Relaxed surfaces of Hf2CaYN4 (Imma)

Miller indices refer to the conventional cell with roughly a = 6.7 Å, b = 6.6 Å, c = 9.4 Å. A slab's termination, or an adsorbate's site, needn't be the most stable one. Unless it was free, the lattice is the bulk crystal's, which may come from another functional.

A (110) slab (6 Ca, 12 Hf, 24 N and 6 Y atoms), relaxed in r2SCAN:
48
Lattice="6.6267 0 0 0.0087 6.6267 0 0 0 27.2303" pbc="T T F"
Ca 0.028 0.024 7.624
Y 0.024 3.344 7.742
N 4.836 4.968 7.712
N 1.832 1.704 7.849
N 1.847 4.972 7.781
Hf 3.357 0.016 7.936
N 4.869 1.7 7.865
Hf 3.354 3.348 7.931
N 3.337 0.141 10.001
N 3.333 3.232 9.987
Hf 1.652 1.687 10.118
Hf 5.068 1.685 10.127
N 0.048 3.222 10.084
Y 1.654 5.012 10.146
Ca 5.038 5.009 10.142
N 0.05 0.178 10.168
N 1.581 1.696 12.321
N 5.132 1.698 12.351
Ca 3.367 3.363 12.449
Y 3.362 0.049 12.463
Hf 0.049 0.054 12.47
Hf 0.054 3.373 12.48
N 1.603 5.034 12.525
N 5.153 5.039 12.553
N 0.057 3.491 14.705
N 0.057 6.567 14.677
Ca 1.727 1.725 14.781
Y 5.04 1.725 14.767
Hf 1.72 5.038 14.75
Hf 5.04 5.038 14.76
N 3.396 3.508 14.909
N 3.398 6.584 14.879
Hf 3.403 0.022 17.103
Ca 0.078 0.056 17.088
Y 0.08 3.44 17.084
Hf 3.405 3.438 17.113
N 1.872 5.043 17.146
N 4.916 5.037 17.062
N 1.858 1.758 17.243
N 4.948 1.751 17.23
Hf 1.741 1.738 19.299
Hf 5.074 1.73 19.294
N 3.387 0.221 19.365
N 0.119 3.246 19.449
N 3.388 3.257 19.382
N 0.119 0.258 19.519
Y 1.75 5.067 19.488
Ca 5.07 5.059 19.606

A (001) slab (6 Ca, 12 Hf, 24 N and 6 Y atoms), relaxed in r2SCAN with the first 16 atoms held:
48
Lattice="6.605 0 0 0 6.6571 0 0 0 27.1805" pbc="T T F"
N 1.651 1.812 12.333
N 1.651 4.845 12.333
Ca 0 0 12.414
Ca 3.303 0 12.414
Hf 0 3.329 12.414
Hf 3.303 3.329 12.414
N 4.954 1.812 12.495
N 4.954 4.845 12.495
N 3.406 3.329 14.663
N 6.502 3.329 14.663
N 3.406 0 14.848
N 6.502 0 14.848
Y 1.651 1.664 14.755
Hf 4.954 1.664 14.755
Y 1.651 4.993 14.755
Hf 4.954 4.993 14.755
Ca 0.002 3.329 7.592
Ca 3.301 3.329 7.592
N 4.954 1.468 7.755
N 4.954 5.189 7.755
Hf 3.306 0 7.891
Hf 6.601 0 7.891
N 1.651 1.496 7.861
N 1.651 5.161 7.861
N 0.093 0 9.964
N 3.209 0 9.964
Hf 1.651 1.716 10.074
Y 4.954 1.699 10.095
N 0.115 3.329 10.122
N 3.187 3.329 10.122
Hf 1.651 4.941 10.074
Y 4.954 4.958 10.095
Hf 3.342 0 17.074
Hf 6.566 0 17.074
N 4.954 1.512 17.089
Ca 3.332 3.329 17.055
Ca 6.576 3.329 17.055
N 4.954 5.145 17.089
N 1.651 1.532 17.202
N 1.651 5.125 17.202
Hf 1.651 1.678 19.258
Hf 1.651 4.979 19.258
N 0.114 0 19.363
N 3.188 0 19.363
Y 4.954 1.67 19.441
Y 4.954 4.987 19.441
N 0.134 3.329 19.478
N 3.169 3.329 19.478
